Relaxed structures from a DFT study of the aqueous cleavage of the Si-H bond of Si(GeH3)2(SiH3)-H (a cluster model of SiGe) by water; 3 further explicit waters

They can include metastable forms and fragments. Learned potentials proposed many of the starting structures.

The reactants' complex (2 Ge, 18 H, 4 O and 2 Si atoms, singlet), relaxed in B3LYP-D4 in a continuum of water:
26
pbc="F F F"
Si 2.831 1.662 1.548
Si 0.861 0.583 0.882
Ge 0.661 -1.525 1.997
Ge -1.035 1.95 1.399
H 0.902 0.349 -0.586
O -1.845 0.901 -2.239
O 0.252 -0.526 -3.305
O -0.212 -2.595 -1.547
O -2.359 -1.194 -0.539
H 4.029 0.835 1.241
H 2.795 1.903 3.015
H 2.984 2.975 0.864
H -0.807 -1.998 2.019
H 1.151 -1.416 3.457
H 1.504 -2.605 1.285
H -2.316 1.098 1.509
H -0.828 2.678 2.744
H -1.259 3.016 0.303
H -1.563 1.684 -1.741
H -2.074 0.226 -1.551
H 0.032 -0.746 -4.222
H -0.486 0.056 -2.993
H 0.547 -2.677 -0.95
H 0.045 -1.897 -2.199
H -2.234 -0.988 0.4
H -1.579 -1.749 -0.789

The products' complex (2 Ge, 18 H, 4 O and 2 Si atoms, singlet), relaxed in B3LYP-D4 in a continuum of water:
26
pbc="F F F"
Si 1.991 -1.884 1.19
Si -0.035 -1.216 0.213
Ge -1.056 0.511 1.532
Ge -1.557 -3.065 0.066
H 2.421 2.271 1.747
O -0.816 2.959 -1.433
O -1.693 0.603 -2.52
O 1.688 1.813 -1.261
O 0.341 -0.638 -1.316
H 2.625 -2.982 0.412
H 1.73 -2.371 2.57
H 2.947 -0.747 1.26
H -1.367 -0.011 2.952
H -0.138 1.745 1.667
H -2.385 0.978 0.899
H -0.964 -4.223 -0.766
H -1.889 -3.604 1.474
H -2.88 -2.629 -0.602
H -1.168 3.056 -0.535
H 0.111 2.637 -1.308
H -1.496 1.495 -2.135
H -2.543 0.34 -2.134
H 2.092 1.91 -0.384
H 3.133 2.407 1.509
H 1.336 0.894 -1.277
H -0.428 -0.247 -1.823

An intermediate (2 Ge, 18 H, 4 O and 2 Si atoms, singlet), relaxed in B3LYP-D4 in a continuum of water:
26
pbc="F F F"
Si -2.747 0.73 -0.032
Si -0.844 -0.225 0.933
Ge -2.447 -2.309 1.494
Ge 0.404 -1.724 -0.452
H -0.673 -0.197 2.414
O 0.329 1.172 0.673
O 2.964 0.795 0.785
O 3.212 1.394 -1.626
O 0.785 1.926 -1.833
H -3.186 -0.104 -1.186
H -3.886 0.781 0.929
H -2.567 2.12 -0.551
H -3.37 -3.034 0.439
H -3.499 -2.022 2.635
H -1.712 -3.561 2.115
H -0.554 -2.441 -1.433
H 1.53 -1.091 -1.309
H 1.072 -2.836 0.393
H 1.965 0.892 0.835
H 0.127 1.946 1.224
H 3.148 -0.138 0.975
H 3.425 0.614 -2.168
H 3.202 1.089 -0.608
H 2.199 1.653 -1.813
H 0.528 1.698 -0.89
H 0.596 2.871 -1.944

A reactant or product on its own (2 Ge, 10 H, 1 O and 2 Si atoms, singlet), relaxed in B3LYP-D4 in a continuum of water:
15
pbc="F F F"
O -1.21 1.393 1.135
Si -0.273 0.333 0.229
Si 0.037 1.386 -1.844
Ge -1.386 -1.772 -0.071
Ge 1.848 -0.059 1.283
H -1.451 1.127 2.036
H 0.862 0.504 -2.712
H 0.74 2.688 -1.684
H -1.265 1.635 -2.519
H -1.662 -2.449 1.289
H -2.736 -1.6 -0.801
H -0.504 -2.723 -0.908
H 2.63 1.258 1.482
H 1.662 -0.716 2.669
H 2.707 -1.005 0.417
